Relaxed structures from a DFT study of these cases:
- tetrakis(dimethylamido)hafnium adsorbed on a full inhibitor layer of trimethoxy(propyl)silane (bound by Si(nPr)(OMe)3 + H* → SiC5H13O2* + CH4O; 1.8 per nm²) on TiN(111), with a full layer of O in the places of the next N, and H on one O in three
- the reaction O-H* + Hf(NMe2)4 → O-Hf(NMe2)3* + HNMe2 (Hf(NMe2)4 = tetrakis(dimethylamido)hafnium) at a full inhibitor layer of trimethoxy(propyl)silane (bound by Si(nPr)(OMe)3 + H* → SiC5H13O2* + CH4O; 1.8 per nm²) on TiN(111), with a full layer of O in the places of the next N, and H on one O in three
- the reaction O-[C5H13O2Si]* + Hf(NMe2)4 → O-Hf(NMe2)3* + [C5H13O2Si]NMe2 (Hf(NMe2)4 = tetrakis(dimethylamido)hafnium) at a full inhibitor layer of trimethoxy(propyl)silane (bound by Si(nPr)(OMe)3 + H* → SiC5H13O2* + CH4O; 1.8 per nm²) on TiN(111), with a full layer of O in the places of the next N, and H on one O in three
- tetrakis(dimethylamido)hafnium adsorbed on a full inhibitor layer of trimethoxy(propyl)silane (bound by Si(nPr)(OMe)3 + H* → SiC5H13O2* + CH4O; 1.8 per nm²), less one molecule per cell, on TiN(111), with a full layer of O in the places of the next N, and H on one O in three
- the reaction O-H* + Hf(NMe2)4 → O-Hf(NMe2)3* + HNMe2 (Hf(NMe2)4 = tetrakis(dimethylamido)hafnium) at a full inhibitor layer of trimethoxy(propyl)silane (bound by Si(nPr)(OMe)3 + H* → SiC5H13O2* + CH4O; 1.8 per nm²), less one molecule per cell, on TiN(111), with a full layer of O in the places of the next N, and H on one O in three

They can include metastable forms and reference structures, such as a clean host or a free molecule. Learned potentials proposed many of the starting structures, and made any amorphous part.

A slab (C15H43N63O48Si3Ti84), relaxed in r2SCAN+rVV10 with the first 84 atoms held:
256
Lattice="13.6884 0 0 -6.8442 11.8545 0 0 0 30" pbc="T T F"
O 4.563 0 6
O 1.629 0.565 6
O 12.385 1.129 6
O 9.452 1.694 6
O 6.518 2.258 6
O 3.585 2.823 6
O 0.652 3.387 6
O -2.281 3.952 6
O 8.474 4.516 6
O 5.541 5.081 6
O 2.607 5.645 6
O -0.326 6.21 6
O -3.259 6.774 6
O 7.496 7.339 6
O 4.563 7.903 6
O 1.63 8.467 6
O -1.304 9.032 6
O -4.237 9.597 6
O 6.518 10.161 6
O 3.585 10.726 6
O 0.652 11.29 6
Ti 9.126 0 6.95
Ti 6.192 0.565 6.95
Ti 3.259 1.129 6.95
Ti 0.326 1.694 6.95
Ti 11.081 2.258 6.95
Ti 8.148 2.823 6.95
Ti 5.215 3.387 6.95
Ti 2.281 3.952 6.95
Ti -0.652 4.516 6.95
Ti 10.103 5.081 6.95
Ti 7.17 5.645 6.95
Ti 4.237 6.21 6.95
Ti 1.304 6.774 6.95
Ti -1.63 7.339 6.95
Ti -4.563 7.903 6.95
Ti 6.192 8.467 6.95
Ti 3.259 9.032 6.95
Ti 0.326 9.597 6.95
Ti -2.607 10.161 6.95
Ti -5.541 10.726 6.95
Ti 5.215 11.29 6.95
N 0 0 8.169
N 10.755 0.565 8.169
N 7.822 1.129 8.169
N 4.889 1.694 8.169
N 1.956 2.258 8.169
N -0.978 2.823 8.169
N 9.777 3.387 8.169
N 6.844 3.952 8.169
N 3.911 4.516 8.169
N 0.978 5.081 8.169
N -1.956 5.645 8.169
N 8.8 6.21 8.169
N 5.866 6.774 8.169
N 2.933 7.339 8.169
N 0 7.903 8.169
N -2.933 8.467 8.169
N 7.822 9.032 8.169
N 4.889 9.597 8.169
N 1.956 10.161 8.169
N -0.978 10.726 8.169
N -3.911 11.29 8.169
Ti 4.563 0 9.389
Ti 1.629 0.565 9.389
Ti 12.385 1.129 9.389
Ti 9.452 1.694 9.389
Ti 6.518 2.258 9.389
Ti 3.585 2.823 9.389
Ti 0.652 3.387 9.389
Ti -2.281 3.952 9.389
Ti 8.474 4.516 9.389
Ti 5.541 5.081 9.389
Ti 2.607 5.645 9.389
Ti -0.326 6.21 9.389
Ti -3.259 6.774 9.389
Ti 7.496 7.339 9.389
Ti 4.563 7.903 9.389
Ti 1.63 8.467 9.389
Ti -1.304 9.032 9.389
Ti -4.237 9.597 9.389
Ti 6.518 10.161 9.389
Ti 3.585 10.726 9.389
Ti 0.652 11.29 9.389
N 6.199 0.563 10.605
N 3.267 1.121 10.612
N 0.325 1.698 10.614
N 11.08 2.256 10.614
N 8.146 2.824 10.616
N 5.219 3.392 10.614
N 2.286 3.947 10.611
N -0.649 4.518 10.607
N 10.107 5.08 10.616
N 7.175 5.649 10.616
N 4.241 6.209 10.615
N 1.309 6.778 10.618
N -1.628 7.338 10.614
N 9.125 7.897 10.614
N 6.195 8.464 10.612
N 3.27 9.03 10.614
N 0.328 9.597 10.61
N -2.607 10.157 10.608
N -5.546 10.722 10.616
N 5.21 11.29 10.614
N 2.283 11.847 10.61
Ti 13.686 0.001 11.83
Ti 10.746 0.57 11.843
Ti 7.835 1.124 11.835
Ti 4.905 1.688 11.829
Ti 1.969 2.242 11.829
Ti -0.993 2.834 11.838
Ti 9.769 3.395 11.836
Ti 6.859 3.964 11.838
Ti 0.99 5.081 11.818
Ti -1.943 5.641 11.846
Ti 2.938 7.344 11.836
Ti 0.007 7.909 11.835
Ti -2.937 8.471 11.848
Ti 7.832 9.018 11.837
Ti 1.961 10.132 11.83
Ti -0.98 10.725 11.823
Ti -3.918 11.275 11.834
Ti 3.914 4.521 11.861
Ti 8.802 6.195 11.868
Ti 5.874 6.778 11.86
Ti 4.91 9.586 11.85
N 3.575 2.828 13.048
N 4.567 0.003 13.062
N 1.633 0.573 13.058
N 12.398 1.115 13.063
N 9.465 1.687 13.06
N 6.518 2.254 13.058
N 0.655 3.387 13.063
N -2.269 3.943 13.06
N 8.472 4.514 13.09
N 5.547 5.069 13.068
N 2.616 5.636 13.062
N -0.33 6.201 13.06
N -3.265 6.773 13.057
N 7.496 7.352 13.085
N 4.548 7.898 13.08
N 1.639 8.463 13.074
N -1.285 9.014 13.06
N -4.229 9.61 13.06
N 6.508 10.158 13.065
N 3.588 10.728 13.069
N 0.658 11.3 13.053
Ti 3.286 1.195 14.248
Ti 11.13 2.221 14.237
Ti 8.151 2.772 14.184
Ti 10.164 5.075 14.199
Ti 7.128 5.686 14.228
Ti 1.299 6.721 14.174
Ti -4.52 7.95 14.219
Ti 0.344 9.659 14.236
Ti -2.544 10.129 14.228
Ti -5.579 10.758 14.178
Ti 9.123 -0.001 14.302
Ti 6.191 0.559 14.318
Ti 0.327 1.687 14.306
Ti 5.144 3.365 14.255
Ti 2.266 3.948 14.303
Ti -0.648 4.514 14.308
Ti 4.282 6.176 14.262
Ti -1.707 7.319 14.272
Ti 6.133 8.444 14.266
Ti 3.268 9.089 14.269
Ti 5.209 11.296 14.328
O 7.822 1.12 15.237
O -0.96 2.823 15.249
O 3.905 4.503 15.248
O 0.005 -0.001 15.263
O 10.75 0.562 15.275
O 4.911 1.686 15.262
O 1.959 2.245 15.26
O 0.984 5.078 15.258
O -1.939 5.639 15.28
O 8.82 6.222 15.343
O 5.871 6.773 15.292
O -0.01 7.907 15.345
O -2.926 8.485 15.259
O 4.901 9.605 15.26
O 1.953 10.155 15.264
O -0.967 10.73 15.255
O -3.89 11.295 15.335
O 6.842 3.924 15.399
O 9.775 3.392 15.499
O 2.891 7.302 15.514
O 7.842 9.079 15.498
H 6.879 3.729 16.347
H 8.948 6.093 16.309
H 0.205 7.776 16.298
H -4.07 11.149 16.293
Si 9.686 3.387 17.155
Si 2.73 7.219 17.175
Si 7.951 9.177 17.165
H 1.485 0.795 17.385
H -0.495 5.834 17.418
H 5.829 8.106 17.37
H 9.123 0.632 17.548
H -1.606 3.313 17.451
H 3.411 4.885 17.482
O 9.322 4.938 17.599
H 4.748 5.983 17.613
O 1.119 7.11 17.557
H 1.826 10.139 17.618
O -5.03 10.618 17.569
H 7.371 0.78 17.711
H 11.395 1.732 17.654
O 8.363 2.576 17.668
O 8.978 8.017 17.659
H -2.821 7.258 17.832
O 3.226 8.624 17.809
H -2.883 9.026 17.765
H 5.657 9.773 17.753
C 11.249 2.785 17.928
H 1.008 5.049 17.909
C 3.704 5.841 17.924
C 6.303 8.91 17.942
H -6.761 11.735 17.95
C 8.324 1.196 18.033
C 0.409 5.954 18.018
C -5.677 11.82 18.018
C -3.381 8.138 18.154
C 2.452 9.666 18.377
H 7.612 5.653 18.506
C 8.583 5.237 18.787
H 3.145 10.408 18.78
H 1.462 0.15 19.052
H 8.419 1.109 19.12
H 0.143 6.104 19.067
H -3.4 8.181 19.247
H 1.823 9.288 19.188
C 11.308 2.966 19.448
H 8.424 4.343 19.39
H 9.128 5.985 19.362
C 6.313 8.546 19.431
C 3.613 5.782 19.453
H -0.218 2.907 19.576
H 4.366 3.756 19.629
H 6.839 7.596 19.569
H 11.215 4.03 19.694
H 5.279 8.377 19.744
H 12.693 1.348 19.84
H 5.601 5 19.802
H 2.588 5.542 19.754
H 10.457 2.468 19.927
H 3.831 6.765 19.881
C -1.083 2.42 20.034
C 4.565 4.748 20.042
H 7.997 9.758 20.091
H 6.432 10.56 20.232
C 6.943 9.599 20.334
H -1.027 2.572 21.114
H 4.477 4.687 21.129
H 6.887 9.303 21.384

A slab (C23H67HfN67O48Si3Ti84), relaxed in r2SCAN+rVV10 with the first 84 atoms held:
293
Lattice="13.6884 0 0 -6.8442 11.8545 0 0 0 30" pbc="T T F"
O 4.563 0 6
O 1.629 0.565 6
O 12.385 1.129 6
O 9.452 1.694 6
O 6.518 2.258 6
O 3.585 2.823 6
O 0.652 3.387 6
O -2.281 3.952 6
O 8.474 4.516 6
O 5.541 5.081 6
O 2.607 5.645 6
O -0.326 6.21 6
O -3.259 6.774 6
O 7.496 7.339 6
O 4.563 7.903 6
O 1.63 8.467 6
O -1.304 9.032 6
O -4.237 9.597 6
O 6.518 10.161 6
O 3.585 10.726 6
O 0.652 11.29 6
Ti 9.126 0 6.95
Ti 6.192 0.565 6.95
Ti 3.259 1.129 6.95
Ti 0.326 1.694 6.95
Ti 11.081 2.258 6.95
Ti 8.148 2.823 6.95
Ti 5.215 3.387 6.95
Ti 2.281 3.952 6.95
Ti -0.652 4.516 6.95
Ti 10.103 5.081 6.95
Ti 7.17 5.645 6.95
Ti 4.237 6.21 6.95
Ti 1.304 6.774 6.95
Ti -1.63 7.339 6.95
Ti -4.563 7.903 6.95
Ti 6.192 8.467 6.95
Ti 3.259 9.032 6.95
Ti 0.326 9.597 6.95
Ti -2.607 10.161 6.95
Ti -5.541 10.726 6.95
Ti 5.215 11.29 6.95
N 0 0 8.169
N 10.755 0.565 8.169
N 7.822 1.129 8.169
N 4.889 1.694 8.169
N 1.956 2.258 8.169
N -0.978 2.823 8.169
N 9.777 3.387 8.169
N 6.844 3.952 8.169
N 3.911 4.516 8.169
N 0.978 5.081 8.169
N -1.956 5.645 8.169
N 8.8 6.21 8.169
N 5.866 6.774 8.169
N 2.933 7.339 8.169
N 0 7.903 8.169
N -2.933 8.467 8.169
N 7.822 9.032 8.169
N 4.889 9.597 8.169
N 1.956 10.161 8.169
N -0.978 10.726 8.169
N -3.911 11.29 8.169
Ti 4.563 0 9.389
Ti 1.629 0.565 9.389
Ti 12.385 1.129 9.389
Ti 9.452 1.694 9.389
Ti 6.518 2.258 9.389
Ti 3.585 2.823 9.389
Ti 0.652 3.387 9.389
Ti -2.281 3.952 9.389
Ti 8.474 4.516 9.389
Ti 5.541 5.081 9.389
Ti 2.607 5.645 9.389
Ti -0.326 6.21 9.389
Ti -3.259 6.774 9.389
Ti 7.496 7.339 9.389
Ti 4.563 7.903 9.389
Ti 1.63 8.467 9.389
Ti -1.304 9.032 9.389
Ti -4.237 9.597 9.389
Ti 6.518 10.161 9.389
Ti 3.585 10.726 9.389
Ti 0.652 11.29 9.389
N 9.121 0 10.616
N 6.198 0.568 10.607
N 3.271 1.126 10.615
N 0.327 1.7 10.616
N 11.082 2.252 10.614
N 8.145 2.818 10.618
N 5.216 3.385 10.615
N 2.288 3.946 10.612
N -0.645 4.517 10.609
N 10.108 5.073 10.618
N 7.178 5.661 10.599
N 4.243 6.202 10.618
N 1.308 6.778 10.619
N -1.626 7.34 10.61
N -4.563 7.901 10.612
N 6.191 8.466 10.61
N 3.278 9.021 10.604
N 0.325 9.603 10.61
N -2.6 10.162 10.608
N -5.561 10.726 10.603
N 5.206 11.29 10.613
Ti 13.677 0.004 11.833
Ti 1.973 2.24 11.834
Ti -0.995 2.834 11.84
Ti 9.772 3.371 11.837
Ti 6.861 3.991 11.804
Ti 0.997 5.079 11.825
Ti -1.941 5.645 11.842
Ti 8.81 6.207 11.843
Ti 5.884 6.785 11.849
Ti 2.947 7.336 11.831
Ti 0.008 7.922 11.839
Ti -2.927 8.48 11.846
Ti 7.824 9.031 11.818
Ti 4.909 9.584 11.85
Ti 1.987 10.12 11.799
Ti -3.952 11.266 11.794
Ti 10.731 0.572 11.853
Ti 7.797 1.11 11.884
Ti 4.933 1.666 11.878
Ti 3.913 4.511 11.872
Ti -0.971 10.771 11.863
N 6.527 2.289 13.035
N -3.257 6.778 13.042
N -1.283 9.023 13.047
N -4.235 9.614 13.047
N 0.69 11.275 13.02
N -2.334 11.84 13.014
N 1.638 0.569 13.057
N 12.392 1.122 13.071
N 9.444 1.703 13.086
N 3.591 2.824 13.06
N 0.664 3.384 13.071
N -2.273 3.939 13.064
N 8.474 4.502 13.069
N 5.54 5.065 13.06
N 2.619 5.633 13.072
N -0.325 6.207 13.059
N 7.495 7.343 13.081
N 4.549 7.889 13.084
N 1.642 8.47 13.069
N 6.509 10.157 13.066
N 3.584 10.737 13.058
Ti 3.327 1.163 14.214
Ti 8.069 2.818 14.195
Ti 10.164 5.085 14.187
Ti 1.303 6.716 14.185
Ti -4.523 7.937 14.198
Ti 0.338 9.702 14.189
Ti -2.538 10.169 14.183
Ti -5.576 10.757 14.182
Ti 2.265 11.84 14.246
Ti 0.334 1.698 14.316
Ti 11.12 2.209 14.263
Ti 5.246 3.34 14.259
Ti 2.294 3.936 14.33
Ti -0.639 4.516 14.297
Ti 7.099 5.599 14.262
Ti 4.279 6.166 14.278
Ti -1.713 7.332 14.274
Ti 6.137 8.441 14.262
Ti 3.256 9.113 14.257
Ti 5.208 11.302 14.324
O -2.934 8.496 15.219
O 10.738 0.563 15.277
O 1.97 2.236 15.259
O -0.966 2.824 15.257
O 6.87 3.927 15.269
O 3.915 4.496 15.262
O 0.991 5.077 15.268
O -1.94 5.655 15.269
O 8.805 6.217 15.305
O 5.882 6.763 15.282
O -0.017 7.927 15.298
O 4.902 9.604 15.256
O 1.932 10.163 15.264
O -0.988 10.666 15.342
O -3.882 11.29 15.335
O -6.835 11.853 15.259
O 4.895 1.678 15.387
O 9.777 3.417 15.492
O 2.908 7.351 15.515
O 7.866 9.051 15.49
Ti 6.287 0.528 15.841
H 8.836 6.031 16.279
H 0.248 7.875 16.254
H -4.048 11.098 16.289
Si 9.733 3.51 17.146
Si 8.078 9.054 17.149
H 5.254 4.099 17.206
H -1.7 4.255 17.246
Si 2.76 7.473 17.177
H 1.353 0.626 17.303
H 4.552 1.902 17.367
H 3.951 10.761 17.362
H 12.264 1.7 17.537
O 8.922 4.914 17.481
H -0.504 6.174 17.505
H -2.645 7.163 17.488
O 1.133 7.416 17.501
H 6.228 7.692 17.485
H 2.207 10.525 17.51
O 6.352 0.491 17.59
H 2.793 3.33 17.624
H 3.501 5.207 17.616
O -4.548 7.907 17.571
O -4.943 10.505 17.573
O 8.785 2.333 17.735
O 3.388 8.837 17.722
H -2.729 8.911 17.769
H 5.699 9.305 17.759
H 0.498 3.149 17.867
H 6.523 3.091 17.914
C 11.399 3.648 17.943
H 1.013 5.368 17.895
C 3.172 10.212 17.897
H 10.093 0.759 18.043
C 0.442 6.284 18.038
H 4.709 6.392 17.976
C -3.198 7.953 18
C 6.513 8.62 17.997
H -0.035 9.959 17.979
H 6.936 11.469 18.015
C -5.678 11.66 17.998
C 5.524 3.496 18.071
C 3.647 6.163 18.114
N 4.575 2.378 18.271
C 12.219 2.423 18.357
C 9.254 1.251 18.529
C 3.195 2.815 18.501
H 8.437 0.541 18.641
H 2.589 1.937 18.697
C -0.06 2.831 18.75
H 7.504 5.759 18.692
H -2.442 4.288 18.825
C 8.421 5.178 18.789
H 1.518 0.072 18.994
H 5.529 4.125 18.96
C 0.019 9.643 19.022
H 3.227 10.441 18.967
H 0.25 6.451 19.101
H -3.16 7.784 19.081
H 11.74 1.921 19.201
H 0.479 2.01 19.223
H -0.648 8.772 19.151
H 1.035 9.283 19.218
H 8.197 4.243 19.311
H 3.144 3.473 19.366
H 9.147 5.761 19.362
Hf 5.631 0.674 19.543
H 9.56 1.605 19.516
H -0.078 3.661 19.464
C 6.631 8.385 19.514
C 3.318 6.045 19.617
H 2.418 5.435 19.737
H 5.975 7.556 19.798
H 7.645 8.06 19.774
N -0.344 10.716 19.906
H -2.82 9.925 19.992
H 4.122 5.477 20.1
H 2.215 7.869 20.053
H 5.255 9.951 20.105
H 6.945 10.438 20.169
H 3.949 8.03 20.266
C 6.263 9.606 20.348
H -4.489 10.44 20.258
N 3.819 0.12 20.386
C 3.111 7.344 20.388
C -3.447 10.6 20.572
N 6.58 1.893 20.892
H 5.023 3.316 20.898
H 1.949 0.962 20.963
C 3.021 0.989 21.226
H 3.341 2.03 21.154
H 8.25 0.676 21.265
H 6.616 3.981 21.27
C -0.274 10.284 21.289
C 5.967 3.1 21.405
H 6.294 9.38 21.416
H 8.537 2.408 21.516
H 2.992 7.136 21.454
H -0.887 9.386 21.464
C 7.795 1.6 21.623
H 0.758 10.032 21.579
H -3.388 10.302 21.632
H -0.63 11.065 21.967
H 3.09 0.696 22.286
H 5.749 3.021 22.482
H 7.6 1.489 22.701

A slab (C21H60HfN66O48Si3Ti84), relaxed in r2SCAN+rVV10 with the first 84 atoms held:
283
Lattice="13.6884 0 0 -6.8442 11.8545 0 0 0 30" pbc="T T F"
O 4.563 0 6
O 1.629 0.565 6
O 12.385 1.129 6
O 9.452 1.694 6
O 6.518 2.258 6
O 3.585 2.823 6
O 0.652 3.387 6
O -2.281 3.952 6
O 8.474 4.516 6
O 5.541 5.081 6
O 2.607 5.645 6
O -0.326 6.21 6
O -3.259 6.774 6
O 7.496 7.339 6
O 4.563 7.903 6
O 1.63 8.467 6
O -1.304 9.032 6
O -4.237 9.597 6
O 6.518 10.161 6
O 3.585 10.726 6
O 0.652 11.29 6
Ti 9.126 0 6.95
Ti 6.192 0.565 6.95
Ti 3.259 1.129 6.95
Ti 0.326 1.694 6.95
Ti 11.081 2.258 6.95
Ti 8.148 2.823 6.95
Ti 5.215 3.387 6.95
Ti 2.281 3.952 6.95
Ti -0.652 4.516 6.95
Ti 10.103 5.081 6.95
Ti 7.17 5.645 6.95
Ti 4.237 6.21 6.95
Ti 1.304 6.774 6.95
Ti -1.63 7.339 6.95
Ti -4.563 7.903 6.95
Ti 6.192 8.467 6.95
Ti 3.259 9.032 6.95
Ti 0.326 9.597 6.95
Ti -2.607 10.161 6.95
Ti -5.541 10.726 6.95
Ti 5.215 11.29 6.95
N 0 0 8.169
N 10.755 0.565 8.169
N 7.822 1.129 8.169
N 4.889 1.694 8.169
N 1.956 2.258 8.169
N -0.978 2.823 8.169
N 9.777 3.387 8.169
N 6.844 3.952 8.169
N 3.911 4.516 8.169
N 0.978 5.081 8.169
N -1.956 5.645 8.169
N 8.8 6.21 8.169
N 5.866 6.774 8.169
N 2.933 7.339 8.169
N 0 7.903 8.169
N -2.933 8.467 8.169
N 7.822 9.032 8.169
N 4.889 9.597 8.169
N 1.956 10.161 8.169
N -0.978 10.726 8.169
N -3.911 11.29 8.169
Ti 4.563 0 9.389
Ti 1.629 0.565 9.389
Ti 12.385 1.129 9.389
Ti 9.452 1.694 9.389
Ti 6.518 2.258 9.389
Ti 3.585 2.823 9.389
Ti 0.652 3.387 9.389
Ti -2.281 3.952 9.389
Ti 8.474 4.516 9.389
Ti 5.541 5.081 9.389
Ti 2.607 5.645 9.389
Ti -0.326 6.21 9.389
Ti -3.259 6.774 9.389
Ti 7.496 7.339 9.389
Ti 4.563 7.903 9.389
Ti 1.63 8.467 9.389
Ti -1.304 9.032 9.389
Ti -4.237 9.597 9.389
Ti 6.518 10.161 9.389
Ti 3.585 10.726 9.389
Ti 0.652 11.29 9.389
N 6.203 0.567 10.609
N 3.269 1.124 10.613
N 0.32 1.695 10.608
N 11.078 2.251 10.615
N 8.148 2.821 10.62
N 5.22 3.393 10.613
N 2.286 3.947 10.609
N -0.649 4.518 10.605
N 10.105 5.074 10.618
N 7.175 5.646 10.616
N 4.242 6.21 10.613
N 1.309 6.779 10.616
N -1.625 7.34 10.61
N 9.123 7.896 10.611
N 6.193 8.467 10.611
N 3.265 9.034 10.619
N 0.33 9.599 10.608
N -2.603 10.159 10.607
N -5.544 10.725 10.612
N 5.207 11.288 10.616
N 2.281 11.85 10.614
Ti 4.908 1.688 11.825
Ti 1.954 2.241 11.812
Ti -0.988 2.833 11.831
Ti 9.772 3.382 11.846
Ti 3.907 4.524 11.85
Ti 0.992 5.084 11.818
Ti -1.946 5.643 11.839
Ti 2.943 7.343 11.833
Ti 0.01 7.911 11.833
Ti -2.939 8.468 11.839
Ti 7.83 9.025 11.826
Ti 1.955 10.149 11.847
Ti -0.971 10.734 11.828
Ti -3.915 11.274 11.83
Ti 6.841 11.852 11.832
Ti 10.734 0.568 11.853
Ti 7.842 1.126 11.854
Ti 6.868 3.954 11.851
Ti 8.808 6.205 11.851
Ti 5.876 6.78 11.853
Ti 4.907 9.582 11.853
N 3.587 2.83 13.046
N -3.259 6.769 13.046
N 4.557 0.003 13.052
N 1.633 0.569 13.054
N 12.399 1.111 13.055
N 9.449 1.699 13.098
N 6.52 2.259 13.068
N 0.659 3.385 13.055
N -2.27 3.942 13.056
N 8.48 4.508 13.095
N 5.544 5.07 13.06
N 2.616 5.641 13.058
N -0.328 6.205 13.054
N 7.496 7.338 13.081
N 4.545 7.898 13.082
N 1.639 8.464 13.074
N -1.285 9.02 13.053
N -4.232 9.612 13.052
N 6.508 10.148 13.064
N 3.583 10.728 13.078
N 0.661 11.31 13.068
Ti 3.279 1.204 14.238
Ti 11.135 2.208 14.223
Ti 10.171 5.079 14.203
Ti 1.301 6.716 14.177
Ti -4.521 7.938 14.185
Ti 0.344 9.669 14.234
Ti -2.546 10.128 14.218
Ti -5.582 10.753 14.183
Ti 9.117 0.002 14.312
Ti 6.182 0.562 14.279
Ti 0.33 1.688 14.295
Ti 8.104 2.79 14.268
Ti 5.216 3.398 14.297
Ti 2.265 3.95 14.283
Ti -0.641 4.514 14.286
Ti 7.109 5.611 14.27
Ti 4.281 6.177 14.261
Ti -1.706 7.324 14.264
Ti 6.133 8.435 14.263
Ti 3.257 9.091 14.273
Ti 5.211 11.288 14.312
O 4.881 1.702 15.209
O -0.958 2.819 15.236
O 3.906 4.499 15.231
O -0.978 10.731 15.246
O 10.771 0.561 15.272
O 1.959 2.246 15.26
O 6.855 3.944 15.288
O 0.979 5.079 15.268
O -1.934 5.65 15.271
O 8.826 6.216 15.341
O 5.879 6.764 15.288
O -0.012 7.927 15.309
O -2.929 8.486 15.252
O 4.901 9.596 15.269
O 1.943 10.145 15.288
O -3.892 11.29 15.335
O -6.837 11.851 15.262
O 7.739 1.106 15.515
O 9.869 3.395 15.497
O 2.882 7.282 15.544
O 7.848 9.033 15.49
H 8.934 6.384 16.297
H 0.295 7.877 16.254
H -4.019 11.112 16.292
Si 10.03 3.422 17.143
Si 8.014 9.031 17.146
H 4.313 3.178 17.183
H -1.435 4.286 17.157
Si 2.693 7.088 17.196
H 3.827 10.081 17.226
H 1.308 0.547 17.338
H 6.031 3.417 17.343
H 2.675 4.688 17.294
H -1.173 10.324 17.3
H -0.932 1.774 17.427
H 10.98 0.706 17.475
H 3.337 1.162 17.456
H 7.241 5.35 17.525
H -0.806 6.588 17.499
O 1.088 7.393 17.513
O 9.022 7.8 17.531
H 5.919 7.95 17.477
O 9.326 1.977 17.624
H 4.249 5.323 17.632
H -2.644 8.214 17.599
O -4.941 10.436 17.608
O 9.187 4.673 17.713
Hf 7.263 1.045 17.822
C 5.169 2.934 17.815
H 0.88 3.359 17.769
H 5.772 9.633 17.816
H 2.607 11.793 17.823
N 5.332 1.502 17.909
C -1.956 3.637 17.865
H 0.471 5.442 17.9
C 3.19 5.454 17.875
H 2.224 9.806 17.934
C 10.067 0.813 18.049
C 0.134 6.464 18.041
O 3.54 8.199 18.008
C 6.418 8.771 18
C 3.289 9.591 18.038
H 6.958 11.387 18.147
C -5.665 11.594 18.057
C 4.08 0.883 18.215
H -0.269 9.077 18.162
C -1.031 2.476 18.258
C 7.93 4.991 18.295
C -3.44 7.854 18.253
C -0.716 10.073 18.257
H -2.689 11.653 18.257
C 0.354 2.974 18.646
H -3.212 6.839 18.585
N 0.287 11.047 18.647
H 5.019 3.385 18.808
H 7.503 4.12 18.793
H -2.137 4.257 18.754
H 1.577 0.031 19.028
H 8.096 5.786 19.021
H -1.505 10.005 19.023
H 3.641 9.976 19.001
H 10.25 0.865 19.121
H 12.228 1.929 19.102
H 0.966 2.177 19.072
H -0.026 6.67 19.102
H -3.528 8.512 19.121
H 3.683 1.237 19.185
H 0.291 3.768 19.394
C 2.97 5.215 19.38
C 6.488 8.448 19.498
H 2.985 4.134 19.552
H 7.046 7.518 19.638
N 7.586 1.933 19.699
H 9.52 2.817 19.726
H 1.975 5.546 19.689
H 5.472 8.241 19.838
H 1.238 9.655 19.919
C 0.826 10.675 19.942
H 5.022 5.597 19.968
H -5.555 9.74 20.127
H 3.936 6.963 20.212
H 5.675 1.238 20.291
C 4.008 5.877 20.272
H 6.536 10.462 20.318
H 1.616 11.357 20.258
C 8.699 2.551 20.388
C 7.094 9.525 20.389
C 6.523 1.791 20.688
H 0.042 10.687 20.712
H 8.387 3.478 20.896
H 6.166 2.773 21.038
H 9.101 1.894 21.179
H 3.876 5.582 21.315
H 7.076 9.211 21.434
H 6.886 1.257 21.58
